Relaxed surfaces of Hg2GeSiAs4 (I-4)

Miller indices refer to the conventional cell with roughly a = 6.0 Å, c = 11.4 Å. A slab's termination, or an adsorbate's site, needn't be the most stable one. Unless it was free, the lattice is the bulk crystal's, which may come from another functional.

A (101) slab (12 As, 3 Ge, 6 Hg and 3 Si atoms), relaxed in r2SCAN+rVV10 with the first 10 atoms held:
24
Lattice="5.9176 0 0 -2.9588 6.3205 0 0 0 29.1285" pbc="T T F"
As 1.286 1.613 11.6
Hg 0 6.018 12.299
As -1.514 4.028 13.138
Ge 0 2.165 13.606
As 4.632 0.195 14.277
Si 2.959 4.633 14.914
As 1.514 2.824 15.411
Hg 2.959 0.78 16.221
As -1.673 5.163 16.829
Hg 0 3.248 17.528
As 1.106 0.291 7.737
Hg 2.903 2.023 7.984
Ge 0.125 4.973 8.027
As -1.121 3.134 9.204
Si -0.023 1.058 9.696
As 1.384 5.651 10.119
Hg 2.853 3.682 11.003
As 4.365 1.246 18.295
Ge 2.939 5.755 18.827
As 1.715 3.785 19.595
Si 3.064 1.841 20.177
As 1.263 0.295 20.773
Hg -0.549 4.226 21.106
As 4.767 1.819 21.843

A (211) slab (16 As, 4 Ge, 8 Hg and 4 Si atoms), relaxed in r2SCAN+rVV10 with the first 12 atoms held:
32
Lattice="6.9788 0 0 -0.5479 10.883 0 0 0 24.2263" pbc="T T F"
Hg 1.961 6.183 10.289
As 6.476 7.083 10.489
Si 0.98 2.287 10.933
As 5.709 3.001 11.109
Ge 6.431 9.274 11.577
As 4.101 9.885 12.006
Hg 5.45 5.378 12.22
As 3.006 6.244 12.702
Hg 4.47 1.483 12.864
As 2.006 2.383 13.064
Si 2.941 8.47 13.508
As 0.691 9.183 13.684
As 5.043 4.871 7.385
As 4.276 0.977 7.533
Hg 0.442 4.211 7.863
As 2.927 7.711 8.237
Hg 6.511 0.37 8.423
Si 4.85 6.737 8.824
Ge 4.514 2.957 8.923
As 2.244 3.652 9.507
Hg 3.245 10.013 9.465
As 1.265 0.012 10.194
Ge 1.955 4.531 14.159
As 6.609 5.214 14.639
Hg 1.559 0.53 15.007
Hg 5.837 7.848 15.074
As 5.878 1.2 15.18
Si 5.237 3.362 15.152
As 3.494 8.569 15.794
As 3.229 3.927 16.244
Ge 4.533 0.071 16.848
As 2.557 1.687 17.046

A (305) slab (28 As, 7 Ge, 14 Hg and 7 Si atoms), relaxed in r2SCAN+rVV10 with the first 21 atoms held:
56
Lattice="5.9176 0 0 -2.9588 22.352 0 0 0 24.1404" pbc="T T F"
As -1.286 14.405 10.238
Si 0 12.425 10.416
As 4.473 10.55 10.477
Hg 0 8.374 10.786
As 4.245 6.348 10.924
Hg 0 4.322 11.156
Ge 0 0.27 11.525
As 4.403 2.191 11.506
As 1.673 20.55 11.716
Si 2.959 18.57 11.895
As 1.514 16.696 11.955
Hg 2.959 14.519 12.265
As 1.286 12.493 12.403
Hg 2.959 10.467 12.634
Ge 2.959 6.415 13.004
As 1.444 8.336 12.985
As 1.673 4.343 13.195
As 1.514 0.489 13.434
Si 2.959 2.363 13.374
Hg 0 20.664 13.743
As -1.673 18.638 13.882
As 4.567 2.201 7.07
As 1.247 20.83 7.197
As 4.564 6.31 7.29
As 0.975 16.33 7.796
Ge -0.379 4.26 7.905
Si 5.386 0.242 8.001
Hg 2.246 18.583 8.091
As 1.22 12.131 8.438
As 1.463 8.201 8.519
Hg 2.527 14.475 8.675
Si 2.946 6.374 8.944
As 1.673 4.347 9.061
Ge 2.541 10.244 9.123
Hg 2.984 2.082 9.262
As 1.265 0.113 9.466
Hg 0.058 20.347 9.581
As -1.624 18.349 9.93
Ge -0.007 16.494 9.99
Hg 0.107 16.709 14.164
As -1.409 14.538 14.408
Ge -0.036 12.503 14.469
As -1.355 10.473 14.712
Hg -0.213 3.8 14.817
As 4.626 6.498 14.87
Si -0.006 8.513 14.869
Hg 5.356 0.222 15.125
Ge 2.471 18.681 15.499
As 3.799 2.351 15.57
Si 2.615 14.695 15.657
As 1.249 20.506 16.218
Hg 2.774 7.318 16.344
Hg 2.429 10.641 16.271
As 1.61 16.631 16.428
As 1.283 12.987 16.488
As 0.83 8.689 17.078

A (211) slab (16 As, 4 Ge, 8 Hg and 4 Si atoms), relaxed in r2SCAN+rVV10 with the first 13 atoms held:
32
Lattice="6.9788 0 0 -0.5479 10.883 0 0 0 23.9727" pbc="T T F"
As 4.101 9.885 10.075
Hg 5.45 5.378 10.289
As 3.006 6.244 10.771
Hg 4.47 1.483 10.933
As 2.006 2.383 11.133
Si 2.941 8.47 11.577
As 0.691 9.183 11.752
Ge 1.961 4.574 12.22
As 6.61 5.185 12.65
Hg 0.98 0.678 12.864
As 5.515 1.544 13.346
Hg 6.431 7.665 13.508
As 3.967 8.566 13.708
As 2.104 3.701 7.387
Ge 4.522 4.149 7.351
As 0.558 0.222 7.976
As 6.153 7.16 8.349
Hg 2.325 10.28 8.368
Hg 1.391 5.94 8.561
Si 0.952 2.403 8.994
As 5.627 2.948 9.152
Ge 6.433 9.207 9.572
Si 5.432 3.669 14.267
As 3.228 4.738 14.375
Ge 3.946 10.814 14.767
Hg 2.205 7.376 15.152
As 2.283 0.737 15.278
Hg 1.487 3.365 15.632
Si 0.19 10.143 16.03
As -0.017 7.879 16.269
As 6.106 3.027 16.543
As 5.843 0.489 16.799

A (114) slab (20 As, 5 Ge, 10 Hg and 5 Si atoms), relaxed in r2SCAN+rVV10 with the first 16 atoms held:
40
Lattice="8.3688 0 0 4.1844 10.0613 0 0 0 24.6933" pbc="T T F"
As 10.349 9.023 10.476
Si 6.277 6.391 10.591
Hg 10.461 6.391 10.591
As 6.389 8.755 10.655
As 8.53 2.245 11.716
As 4.023 2.059 11.84
Hg 4.184 9.681 11.752
Ge 8.369 9.681 11.752
As 6.165 5.543 12.798
Si 2.092 2.91 12.914
Hg 6.277 2.91 12.914
As 2.204 5.274 12.978
As 8.53 8.826 14.038
Ge 4.184 6.201 14.075
Hg 8.369 6.201 14.075
As 4.023 8.64 14.163
As 11.52 9.069 6.563
As 8.982 9.262 6.595
As 1.769 2.491 7.756
Hg 8.372 7.167 7.818
Ge 4.74 7.696 7.769
As 6.288 2.332 8.144
Hg 5.991 10.055 8.326
Si 6.143 0.025 8.371
Hg 3.888 2.697 9.248
As 4.38 5.859 9.259
Ge 8.333 2.915 9.353
As 8.207 5.397 9.617
As 1.891 2.053 15.136
As 6.635 1.772 15.288
Hg 6.232 9.462 15.322
Si 10.408 9.485 15.255
Hg 4.287 2.57 15.806
As 4.683 5.346 16.365
As 8.653 4.975 16.512
Si 6.855 6.333 16.754
Ge 8.479 2.5 16.853
Hg 10.914 6.661 17.103
As 9.722 8.88 17.504
As 7.246 8.466 17.567

A (103) slab (32 As, 8 Ge, 16 Hg and 8 Si atoms), relaxed in r2SCAN+rVV10 with the first 22 atoms held:
64
Lattice="10.8968 0 0 3.2136 11.3906 0 0 0 26.746" pbc="T T F"
As 4.272 0.533 11.359
As 5.878 6.228 11.359
Hg 7.332 4.08 11.797
Hg 8.939 9.775 11.797
As 9.818 4.879 12.114
As 11.425 10.575 12.114
Si 11.174 2.996 12.585
Si 12.781 8.691 12.585
As 2.503 3.704 12.972
As 4.11 9.4 12.972
Ge 4.119 1.912 13.373
Ge 5.725 7.608 13.373
As 6.309 2.868 13.896
As 7.916 8.563 13.896
Hg 7.96 0.829 14.161
Hg 9.567 6.524 14.161
As 10.348 1.893 14.51
As 11.955 7.588 14.51
Hg 2.512 5.44 14.949
Hg 4.119 11.135 14.949
As 3.391 0.544 15.266
As 4.998 6.239 15.266
As 4.915 0.303 7.66
As 5.999 5.47 7.768
As 10.863 5.246 7.986
As 12.418 10.885 8.028
Hg 8.37 4.557 8.12
Ge 5.774 11.342 8.138
Hg 9.992 9.994 8.331
As 4.24 3.837 8.597
As 5.274 8.996 8.71
Hg 11.475 3.117 9.128
Hg 2.587 8.849 9.106
Si 5.217 1.792 9.444
Si 6.657 7.171 9.38
As 7.468 2.412 9.783
As 8.877 8.029 9.763
Ge 8.937 0.534 10.195
Ge 10.534 6.283 10.194
Hg 3.541 4.898 10.822
As 12.779 7.076 10.848
As 11.178 1.328 10.893
Hg 5.231 10.573 10.871
Si 7.884 9.991 15.737
Si 6.256 4.348 15.797
As 10.171 10.627 16.043
As 8.521 5.098 16.161
Ge 10.129 3.293 16.488
Ge 11.891 8.918 16.541
As 1.576 3.828 16.893
As 3.247 9.777 17.078
Hg 3.714 2.099 17.322
Hg 5.011 7.705 17.506
Hg 7.667 0.878 17.806
Hg 9.113 7.106 17.76
As 7.241 9.028 17.781
As 5.51 3.794 18.034
Si 2.074 5.74 17.989
Si 0.312 0.294 18.31
As 11.562 7.541 18.566
As 9.714 2.096 18.652
As 4.172 5.698 18.988
Ge 7.549 11.146 19.115
As 2.218 0.877 19.439

A (100) slab (16 As, 4 Ge, 8 Hg and 4 Si atoms), relaxed in r2SCAN+rVV10 with the first 16 atoms held:
32
Lattice="5.9176 0 0 0 11.1703 0 0 0 27.4196" pbc="T T F"
Hg 0 0 11.473
Hg 2.959 2.793 11.473
Ge 0 5.585 11.473
Si 2.959 8.378 11.473
As 1.514 7.012 12.759
As 4.245 9.743 12.918
As 4.632 4.158 12.988
As 1.444 1.427 13.146
Ge 2.959 0 14.432
Si 0 2.793 14.432
Hg 2.959 5.585 14.432
Hg 0 8.378 14.432
As 4.473 1.427 15.718
As 1.286 4.158 15.876
As 1.673 9.743 15.946
As 4.403 7.012 16.105
As 3.846 3.568 7.057
As 1.88 1.899 7.295
Si 5.763 2.909 8.456
Hg 3.436 5.403 8.856
Ge 2.679 0.41 9.057
As 4.64 1.418 9.865
As 1.2 4.255 9.889
As 1.58 9.611 9.88
As 4.626 7.253 10.165
Hg 3.698 3.655 17.179
Hg 5.486 10.643 17.226
Ge 5.73 5.393 17.356
Si 2.859 8.241 17.408
As 1.62 6.564 18.728
As 3.769 9.754 19.017
Hg 5.705 8.188 19.313

A (123) slab (40 As, 10 Ge, 20 Hg and 10 Si atoms), relaxed in r2SCAN+rVV10 with the first 28 atoms held:
80
Lattice="13.2322 0 0 2.6464 13.7043 0 0 0 24.9255" pbc="T T F"
Hg 13.232 1.557 10.845
Hg 14.555 8.409 10.845
As 2.173 0.092 11.142
As 3.497 6.944 11.142
Ge 11.909 5.366 11.384
Ge 13.232 12.218 11.384
As 13.839 3.929 11.825
As 15.162 10.781 11.825
Si 9.263 2.323 11.923
Si 10.586 9.175 11.923
As 11.059 0.795 12.13
As 12.382 7.647 12.13
Hg 7.939 6.133 12.463
Hg 9.263 12.985 12.463
As 9.979 4.477 12.596
As 11.303 11.329 12.596
Hg 5.293 3.09 13.002
Hg 6.616 9.942 13.002
As 7.466 1.625 13.299
As 8.79 8.478 13.299
Ge 2.646 0.047 13.541
Ge 3.97 6.899 13.541
As 5.899 5.462 13.982
As 7.223 12.314 13.982
Si 1.323 3.856 14.081
Si 2.646 10.709 14.081
As 3.119 2.328 14.287
As 4.443 9.18 14.287
As 13.495 8.452 6.823
As 2.531 0.788 7.628
As 3.905 7.412 7.662
As 3.319 11.193 7.657
As 2.343 5.522 7.979
As 13.382 1.187 8.138
Ge 2.183 9.096 8.224
Hg 12.099 9.915 8.434
Si 13.731 6.843 8.53
Si 15.143 12.769 8.465
Ge 7.749 10.559 8.75
Hg 11.35 2.943 8.829
Ge 6.584 3.758 8.802
As 11.683 5.599 8.956
As 12.875 12.438 8.989
Hg 9.29 6.926 9.223
Hg 7.627 0.276 9.281
Si 3.819 0.786 9.647
As 8.753 2.561 9.59
Si 5.222 7.557 9.72
As 9.846 9.437 9.678
As 6.998 5.959 9.929
As 8.143 12.771 9.939
Hg 4.054 11.416 10.276
As 4.834 2.832 10.362
Hg 2.781 4.468 10.401
As 6.03 9.695 10.4
As 1.899 6.13 14.605
As 3.191 12.994 14.586
Hg 11.896 1.454 14.679
Hg 12.951 7.905 14.809
Hg 10.653 4.689 15.213
Hg 11.492 11.616 15.231
Ge 8.035 1.58 15.703
Ge 9.351 8.302 15.692
As 9.962 0.151 15.831
As 13.018 3.471 15.766
As 14.497 10.007 15.826
Si 6.703 5.287 16.236
Si 8.041 12.189 16.243
Hg 4.595 2.444 16.52
As 11.235 7 16.467
As 8.537 3.819 16.592
Ge 3.301 8.833 16.566
Hg 4.595 12.481 16.606
Hg 3.35 5.739 16.67
As 9.727 10.541 16.73
As 6.291 0.529 17.104
As 7.67 7.248 17.157
Hg 6.199 9.31 17.229
As 5.174 4.611 17.927
As 6.482 11.754 18.032

A (123) slab (40 As, 10 Ge, 20 Hg and 10 Si atoms), relaxed in r2SCAN+rVV10 with the first 28 atoms held:
80
Lattice="13.2322 0 0 2.6464 13.7043 0 0 0 24.9255" pbc="T T F"
Hg 13.232 1.557 10.845
Hg 14.555 8.409 10.845
As 2.173 0.092 11.142
As 3.497 6.944 11.142
Ge 11.909 5.366 11.384
Ge 13.232 12.218 11.384
As 13.839 3.929 11.825
As 15.162 10.781 11.825
Si 9.263 2.323 11.923
Si 10.586 9.175 11.923
As 11.059 0.795 12.13
As 12.382 7.647 12.13
Hg 7.939 6.133 12.463
Hg 9.263 12.985 12.463
As 9.979 4.477 12.596
As 11.303 11.329 12.596
Hg 5.293 3.09 13.002
Hg 6.616 9.942 13.002
As 7.466 1.625 13.299
As 8.79 8.478 13.299
Ge 2.646 0.047 13.541
Ge 3.97 6.899 13.541
As 5.899 5.462 13.982
As 7.223 12.314 13.982
Si 1.323 3.856 14.081
Si 2.646 10.709 14.081
As 3.119 2.328 14.287
As 4.443 9.18 14.287
As 13.491 8.449 6.835
As 2.542 0.936 7.631
As 3.321 11.17 7.635
As 3.905 7.405 7.658
As 2.339 5.521 7.981
As 13.384 1.175 8.124
Ge 2.187 9.086 8.229
Hg 12.117 9.937 8.443
Si 13.722 6.835 8.538
Si 15.162 12.746 8.472
Hg 11.361 2.923 8.84
Ge 6.582 3.764 8.794
Ge 7.751 10.557 8.76
As 11.677 5.589 8.957
As 12.889 12.454 8.988
Hg 9.292 6.928 9.226
Hg 7.604 0.298 9.292
As 8.753 2.568 9.591
Si 3.816 0.798 9.652
Si 5.222 7.555 9.718
As 9.855 9.441 9.675
As 6.997 5.961 9.93
As 8.131 12.773 9.941
Hg 4.046 11.418 10.262
As 4.836 2.836 10.365
Hg 2.778 4.465 10.402
As 6.024 9.696 10.399
As 1.9 6.128 14.605
As 3.189 12.994 14.576
Hg 11.882 1.456 14.664
Hg 12.971 7.932 14.809
Hg 10.654 4.709 15.209
Hg 11.506 11.654 15.237
Ge 8.04 1.575 15.702
Ge 9.349 8.315 15.693
As 13.016 3.462 15.763
As 14.506 10.018 15.837
As 9.977 0.161 15.896
Si 6.706 5.287 16.235
Si 8.043 12.194 16.243
As 11.239 7.01 16.443
Hg 4.595 2.448 16.525
As 8.535 3.815 16.58
Ge 3.311 8.842 16.57
Hg 4.594 12.486 16.596
Hg 3.349 5.733 16.668
As 9.728 10.549 16.716
As 6.287 0.532 17.102
As 7.678 7.244 17.159
Hg 6.208 9.306 17.232
As 5.177 4.615 17.928
As 6.477 11.755 18.025

A (110) slab (12 As, 3 Ge, 6 Hg and 3 Si atoms), relaxed in r2SCAN+rVV10 with the first 8 atoms held:
24
Lattice="6.9788 0 0 -1.961 6.6976 0 0 0 24.8745" pbc="T T F"
As -0.916 5.713 11.254
Hg 3.489 0 11.366
Si -0.98 3.349 11.366
As 3.748 2.622 11.478
As 0.18 2.62 13.297
Hg 0 0 13.459
Ge 2.509 3.349 13.459
As 2.554 5.789 13.62
As 3.44 2.418 6.69
As -0.832 6.23 7.183
Hg 5.585 3.642 7.533
Si 3.262 0.402 7.729
Hg 2.572 3.137 9.133
As 2.685 5.857 9.11
Ge 6.943 0.018 9.281
As 0.034 2.452 9.449
As 3.532 2.368 15.431
Si 3.471 0.004 15.554
Hg -0.92 3.148 15.675
As -0.717 5.859 15.66
Ge 6.77 0.395 17.111
Hg 2.077 3.611 17.28
As 2.581 6.202 17.599
As -0.086 2.487 18.152
